Relaxed structures from a DFT study of S on O's site in Al2O3 (R-3c)

They can include metastable forms and reference structures, such as a clean host or a free molecule. Learned potentials proposed many of the starting structures, and made any amorphous part.

A periodic cell (Al76O113S, charge +1, net moment 1 μB), relaxed in HSE06:
190
Lattice="4.7596 10.9917 -4.3321 7.1393 -9.6178 -4.3321 -11.8989 -1.374 -4.3321" pbc="T T T"
Al 0.002 -0.01 -11.087
Al 0.017 -2.764 -10.609
Al -2.37 1.378 -10.593
Al 2.372 1.372 -10.581
O -3.11 -5.39 -9.755
O -0.91 -4.143 -9.774
O -3.09 -2.87 -9.768
O 1.659 -2.871 -9.752
O -0.708 -1.274 -9.783
O -3.294 0.001 -9.751
O 1.464 -0.011 -9.75
O -0.719 1.261 -9.754
O -0.922 4.123 -9.756
O 4.033 -1.27 -9.74
O 6.206 0.008 -9.724
O 4.011 1.255 -9.717
O -3.104 2.851 -9.734
O 1.652 2.856 -9.742
O -3.112 5.38 -9.747
Al -2.353 -1.372 -8.983
Al -4.762 -5.495 -8.904
Al 0.015 -5.489 -8.91
Al 2.39 -1.388 -8.906
Al 7.138 -1.373 -8.901
Al 4.748 2.745 -8.881
Al -4.757 2.759 -8.903
Al 0.013 2.753 -8.918
Al -2.394 6.87 -8.905
Al -2.377 -4.168 -8.463
Al -4.76 -8.241 -8.416
Al 2.4 -4.128 -8.43
Al -4.742 -0.024 -8.42
Al 0.039 -0.007 -8.447
Al 4.763 0.004 -8.399
Al 9.522 0.001 -8.426
Al -2.375 4.143 -8.442
Al 2.387 4.113 -8.415
Al -4.763 8.234 -8.428
O -1.559 -2.718 -7.66
O -3.846 -9.624 -7.586
O -6.411 -8.356 -7.58
O -1.688 -8.353 -7.57
O -4.034 -6.761 -7.577
O 0.716 -6.754 -7.565
O -6.219 -5.495 -7.582
O -1.456 -5.508 -7.582
O 3.315 -5.492 -7.57
O 0.758 -4.259 -7.59
O -4.027 -4.248 -7.595
O 5.499 -4.217 -7.582
O -6.419 -2.643 -7.581
O 3.121 -2.64 -7.583
O 7.877 -2.633 -7.586
O -3.809 -1.445 -7.616
O 0.95 -1.384 -7.594
O 5.69 -1.371 -7.574
O 10.449 -1.378 -7.601
O -6.392 -0.125 -7.561
O -1.607 -0.146 -7.636
O 3.117 -0.116 -7.57
O 7.874 -0.11 -7.58
O 0.743 1.489 -7.586
O 5.492 1.488 -7.559
O 10.249 1.485 -7.586
O -6.189 2.729 -7.569
O 3.308 2.749 -7.567
O 8.065 2.748 -7.573
O -1.414 2.795 -7.613
O -4.014 3.987 -7.577
O 0.746 4.018 -7.573
O 5.49 4.011 -7.56
O -6.4 5.599 -7.587
O -1.647 5.611 -7.582
O 3.112 5.607 -7.579
O -3.84 6.86 -7.586
O 0.923 6.863 -7.578
O -6.41 8.124 -7.599
O -1.666 8.13 -7.568
O -4.047 9.723 -7.574
O -3.973 1.434 -7.514
Al 0.099 -2.787 -6.754
Al 9.531 -2.75 -6.76
Al -2.229 1.434 -6.835
Al -7.137 -6.867 -6.744
Al -2.394 -6.867 -6.726
Al 2.365 -6.845 -6.711
Al -4.783 -2.782 -6.744
Al 4.769 -2.742 -6.737
Al -7.138 1.364 -6.73
Al 2.392 1.37 -6.736
Al 7.147 1.373 -6.734
Al -4.752 5.483 -6.743
Al 0.003 5.501 -6.734
Al 4.76 5.497 -6.733
Al -2.42 9.597 -6.697
Al -2.253 -1.675 -6.412
Al -4.759 -5.505 -6.261
Al -0.01 -5.512 -6.253
Al -7.177 -1.392 -6.263
Al 2.4 -1.367 -6.257
Al 7.147 -1.379 -6.258
Al -9.517 2.747 -6.259
Al 0.056 2.78 -6.254
Al -2.374 6.87 -6.262
Al 2.381 6.872 -6.253
Al 7.137 6.87 -6.259
Al 2.374 -9.597 -6.178
Al 4.765 -5.481 -6.238
Al -4.736 2.732 -6.229
Al 4.771 2.748 -6.237
O -3.304 -2.841 -5.453
O -0.692 -1.523 -5.456
O 4.032 -9.726 -5.408
O 1.639 -8.123 -5.376
O 6.404 -8.134 -5.427
O -0.926 -6.877 -5.404
O 3.839 -6.862 -5.403
O -3.11 -5.627 -5.411
O 1.647 -5.608 -5.407
O 6.417 -5.605 -5.403
O -5.5 -4.027 -5.415
O -0.722 -4.019 -5.422
O 4.036 -4.006 -5.408
O -8.084 -2.76 -5.416
O 1.481 -2.757 -5.422
O 6.222 -2.747 -5.415
O -10.254 -1.49 -5.423
O -5.568 -1.536 -5.376
O 4.039 -1.484 -5.413
S -3.202 -0.057 -5.411
O -7.881 0.109 -5.403
O 1.654 0.113 -5.417
O 6.423 0.109 -5.408
O -10.442 1.37 -5.414
O -5.728 1.381 -5.374
O -0.891 1.409 -5.443
O 3.847 1.371 -5.403
O -7.879 2.644 -5.407
O 1.676 2.64 -5.407
O 6.43 2.632 -5.387
O -3.08 2.672 -5.385
O -5.472 4.222 -5.414
O -0.713 4.245 -5.413
O 4.044 4.233 -5.402
O -3.296 5.504 -5.419
O 1.467 5.499 -5.41
O 6.221 5.498 -5.408
O -0.724 6.762 -5.416
O 4.032 6.758 -5.422
O 1.648 8.361 -5.42
O 6.4 8.353 -5.428
O 3.828 9.627 -5.439
Al 4.762 -8.237 -4.566
Al -2.375 -4.158 -4.562
Al 2.385 -4.127 -4.568
Al -9.535 -0.014 -4.568
Al -0.009 0.008 -4.602
Al 4.768 -0.002 -4.572
Al 2.395 4.127 -4.566
Al -2.36 4.174 -4.57
Al 4.755 8.244 -4.589
Al -5.081 -0.044 -4.418
Al 2.376 -6.871 -4.072
Al -4.778 -2.786 -4.086
Al -0.004 -2.756 -4.098
Al 4.755 -2.751 -4.093
Al -7.223 1.43 -4.073
Al 2.38 1.373 -4.088
Al 0.017 5.502 -4.089
Al 4.773 5.488 -4.086
Al -2.394 1.526 -3.989
O 0.92 -4.122 -3.251
O -1.666 -2.85 -3.266
O 3.103 -2.861 -3.251
O 0.703 -1.253 -3.264
O -1.518 0.02 -3.307
O 0.713 1.261 -3.254
O 3.12 5.377 -3.252
O 3.108 -5.384 -3.242
O -4.101 -1.275 -3.214
O -6.329 0.034 -3.168
O 3.296 -0.005 -3.247
O -4.075 1.278 -3.19
O -1.621 2.915 -3.215
O 3.115 2.854 -3.24
O 0.934 4.124 -3.246
Al -2.404 -1.375 -2.407
Al 2.362 -1.382 -2.414
Al 0.025 2.758 -2.387
Al 0.006 0.004 -1.929

A periodic cell (Al76O113S), relaxed in HSE06:
190
Lattice="4.7596 10.9917 -4.3321 7.1393 -9.6178 -4.3321 -11.8989 -1.374 -4.3321" pbc="T T T"
Al -0.002 -0.01 -11.087
Al 0.01 -2.762 -10.607
Al -2.375 1.38 -10.597
Al 2.369 1.372 -10.588
O -3.114 -5.388 -9.756
O -0.915 -4.139 -9.768
O -3.091 -2.871 -9.773
O 1.654 -2.868 -9.753
O -0.714 -1.276 -9.787
O -3.3 0.003 -9.763
O 1.462 -0.01 -9.753
O -0.719 1.264 -9.765
O -3.105 2.866 -9.757
O -0.922 4.125 -9.755
O -3.112 5.386 -9.751
O 4.028 -1.267 -9.744
O 6.197 0.009 -9.724
O 4.009 1.257 -9.729
O 1.648 2.855 -9.746
Al -2.364 -1.369 -8.967
Al -4.764 -5.496 -8.905
Al 0.01 -5.49 -8.911
Al 2.386 -1.386 -8.907
Al 7.136 -1.371 -8.905
Al -4.757 2.746 -8.906
Al 0.004 2.75 -8.916
Al 4.746 2.744 -8.888
Al -2.391 6.872 -8.907
Al -2.381 -4.156 -8.455
Al 0.031 -0.007 -8.45
Al -4.763 -8.243 -8.421
Al 2.396 -4.128 -8.431
Al -4.741 -0.013 -8.418
Al 4.759 0.002 -8.408
Al 9.522 -0.002 -8.429
Al -2.383 4.139 -8.439
Al 2.38 4.113 -8.419
Al -4.766 8.237 -8.43
O -3.819 -1.454 -7.651
O -1.606 -0.143 -7.663
O -3.844 -9.623 -7.586
O -6.412 -8.354 -7.582
O -1.685 -8.352 -7.574
O -4.037 -6.762 -7.58
O 0.71 -6.751 -7.567
O -6.222 -5.496 -7.585
O -1.462 -5.503 -7.581
O 3.308 -5.489 -7.567
O 0.75 -4.254 -7.59
O -4.032 -4.249 -7.595
O 5.494 -4.224 -7.584
O -1.576 -2.706 -7.637
O -6.42 -2.642 -7.585
O 3.119 -2.64 -7.585
O 7.869 -2.635 -7.587
O 0.948 -1.384 -7.597
O 5.684 -1.374 -7.578
O 10.445 -1.38 -7.596
O -6.396 -0.119 -7.566
O 3.114 -0.115 -7.574
O 7.869 -0.111 -7.582
O -4.017 1.514 -7.623
O 0.741 1.488 -7.595
O 5.483 1.487 -7.57
O 10.247 1.486 -7.587
O -6.215 2.745 -7.573
O 3.302 2.747 -7.573
O 8.061 2.749 -7.578
O -1.432 2.778 -7.613
O -4.025 4.015 -7.587
O 0.737 4.014 -7.577
O 5.482 4.013 -7.569
O -6.407 5.603 -7.588
O -1.652 5.61 -7.582
O 3.107 5.606 -7.582
O -3.843 6.866 -7.586
O 0.92 6.862 -7.579
O -6.41 8.125 -7.596
O -1.669 8.127 -7.57
O -4.046 9.724 -7.579
Al 9.524 -2.749 -6.757
Al -2.302 1.411 -6.842
Al -7.141 -6.868 -6.744
Al -2.396 -6.868 -6.73
Al 2.363 -6.849 -6.713
Al -4.776 -2.767 -6.747
Al 0.084 -2.78 -6.75
Al 4.766 -2.746 -6.739
Al -7.141 1.374 -6.734
Al 2.383 1.37 -6.737
Al 7.138 1.376 -6.735
Al -4.757 5.489 -6.744
Al -0.001 5.497 -6.736
Al 4.757 5.497 -6.735
Al -2.413 9.603 -6.71
Al -2.267 -1.628 -6.378
Al -4.763 -5.5 -6.261
Al -0.012 -5.51 -6.255
Al -7.173 -1.388 -6.264
Al 2.396 -1.369 -6.257
Al 7.144 -1.375 -6.26
Al -9.524 2.75 -6.262
Al 0.033 2.764 -6.255
Al -2.379 6.87 -6.263
Al 2.377 6.875 -6.256
Al 7.135 6.868 -6.259
Al 2.376 -9.603 -6.198
Al 4.762 -5.488 -6.247
Al -4.741 2.735 -6.244
Al 4.763 2.748 -6.247
O -3.31 -2.842 -5.452
O -0.67 -1.53 -5.451
O 4.032 -9.727 -5.402
O 1.633 -8.127 -5.378
O 6.412 -8.125 -5.41
O -0.93 -6.877 -5.408
O 3.836 -6.859 -5.398
O -3.113 -5.627 -5.413
O 1.644 -5.609 -5.409
O 6.414 -5.603 -5.41
O -5.503 -4.028 -5.416
O -0.722 -4.024 -5.418
O 4.037 -4.008 -5.411
O -8.085 -2.758 -5.419
O 1.487 -2.765 -5.427
O 6.22 -2.747 -5.418
O -10.257 -1.491 -5.421
O -5.568 -1.538 -5.381
O 4.037 -1.485 -5.415
S -3.17 0.003 -5.416
O -7.888 0.11 -5.412
O 1.656 0.111 -5.418
O 6.414 0.111 -5.418
O -10.443 1.375 -5.414
O -5.748 1.399 -5.384
O -0.875 1.408 -5.432
O 3.843 1.372 -5.407
O -7.894 2.65 -5.407
O 1.672 2.642 -5.416
O 6.411 2.632 -5.414
O -3.096 2.691 -5.401
O -5.48 4.228 -5.417
O -0.718 4.244 -5.415
O 4.035 4.235 -5.411
O -3.299 5.508 -5.415
O 1.462 5.499 -5.414
O 6.217 5.495 -5.414
O -0.728 6.763 -5.417
O 4.029 6.756 -5.423
O 1.649 8.356 -5.414
O 6.401 8.35 -5.425
O 3.832 9.614 -5.419
Al 4.761 -8.237 -4.568
Al -2.379 -4.153 -4.566
Al 2.386 -4.129 -4.569
Al -9.537 -0.012 -4.574
Al -0.012 0.008 -4.591
Al 4.768 0 -4.573
Al 2.388 4.126 -4.572
Al -2.371 4.152 -4.576
Al 4.755 8.242 -4.584
Al -5.035 -0.029 -4.455
Al 2.372 -6.873 -4.077
Al -4.772 -2.77 -4.086
Al 0.001 -2.753 -4.099
Al 4.756 -2.75 -4.095
Al -7.213 1.424 -4.083
Al 2.38 1.374 -4.091
Al 0.007 5.5 -4.093
Al 4.766 5.49 -4.09
Al -2.383 1.457 -3.99
O 0.919 -4.123 -3.252
O -1.665 -2.851 -3.266
O 3.105 -2.863 -3.252
O 0.724 -1.265 -3.263
O 3.11 5.382 -3.256
O 3.104 -5.383 -3.247
O -4.11 -1.287 -3.182
O -6.315 0.029 -3.196
O -1.438 0.024 -3.21
O 3.3 -0.004 -3.25
O -4.078 1.284 -3.169
O 0.735 1.268 -3.248
O -1.633 2.895 -3.22
O 3.112 2.859 -3.246
O 0.928 4.124 -3.249
Al -2.401 -1.366 -2.415
Al 2.365 -1.381 -2.415
Al 0.018 2.751 -2.394
Al -0.007 0 -1.928
